Relaxed crystal structures

GdGa18B5N24 (P1), relaxed in r2SCAN:
{"group": "P1", "cell": {"a": 7.328, "b": 7.328, "c": 10.519, "alpha": 103.85, "beta": 107.56, "gamma": 101.97}, "sites": [["Gd", "1a", 0.0001, 0.0004, 0], ["Ga", "1a", 0.0352, 0.2724, 0.3034], ["Ga", "1a", 0.1179, 0.1115, 0.5472], ["Ga", "1a", 0.157, 0.6991, 0.5093], ["Ga", "1a", 0.2302, 0.5462, 0.7492], ["Ga", "1a", 0.292, 0.7763, 0.051], ["Ga", "1a", 0.3418, 0.3648, 0.0034], ["Ga", "1a", 0.3663, 0.6182, 0.297], ["Ga", "1a", 0.4308, 0.1972, 0.2716], ["Ga", "1a", 0.4593, 0.4534, 0.5494], ["Ga", "1a", 0.5021, 0.0281, 0.509], ["Ga", "1a", 0.532, 0.2748, 0.797], ["Ga", "1a", 0.6103, 0.1002, 0.0321], ["Ga", "1a", 0.7235, 0.9344, 0.2882], ["Ga", "1a", 0.7616, 0.5317, 0.2615], ["Ga", "1a", 0.7885, 0.7728, 0.5566], ["Ga", "1a", 0.8477, 0.603, 0.7869], ["Ga", "1a", 0.9105, 0.1892, 0.7515], ["Ga", "1a", 0.9557, 0.4659, 0.0581], ["B", "1a", 0.0967, 0.8596, 0.2686], ["B", "1a", 0.2048, 0.958, 0.7886], ["B", "1a", 0.5474, 0.8535, 0.7476], ["B", "1a", 0.593, 0.7056, 0.9557], ["B", "1a", 0.8323, 0.3597, 0.506], ["N", "1a", 0.0006, 0.3116, 0.6243], ["N", "1a", 0.009, 0.0258, 0.3439], ["N", "1a", 0.079, 0.8942, 0.6247], ["N", "1a", 0.1395, 0.7576, 0.8495], ["N", "1a", 0.1436, 0.1314, 0.8633], ["N", "1a", 0.2174, 0.951, 0.1811], ["N", "1a", 0.2372, 0.5423, 0.0964], ["N", "1a", 0.2598, 0.8111, 0.3871], ["N", "1a", 0.3172, 0.3888, 0.3524], ["N", "1a", 0.3749, 0.6621, 0.6471], ["N", "1a", 0.4008, 0.2236, 0.602], ["N", "1a", 0.4509, 0.0158, 0.8264], ["N", "1a", 0.4561, 0.4997, 0.8953], ["N", "1a", 0.5291, 0.2961, 0.1406], ["N", "1a", 0.5725, 0.8547, 0.0752], ["N", "1a", 0.6543, 0.1556, 0.4083], ["N", "1a", 0.6539, 0.7219, 0.3568], ["N", "1a", 0.6724, 0.9478, 0.6615], ["N", "1a", 0.6931, 0.7784, 0.8649], ["N", "1a", 0.7438, 0.5195, 0.5858], ["N", "1a", 0.8191, 0.3833, 0.8556], ["N", "1a", 0.8932, 0.2304, 0.1061], ["N", "1a", 0.9123, 0.6754, 0.1751], ["N", "1a", 0.9332, 0.4528, 0.4126]]}
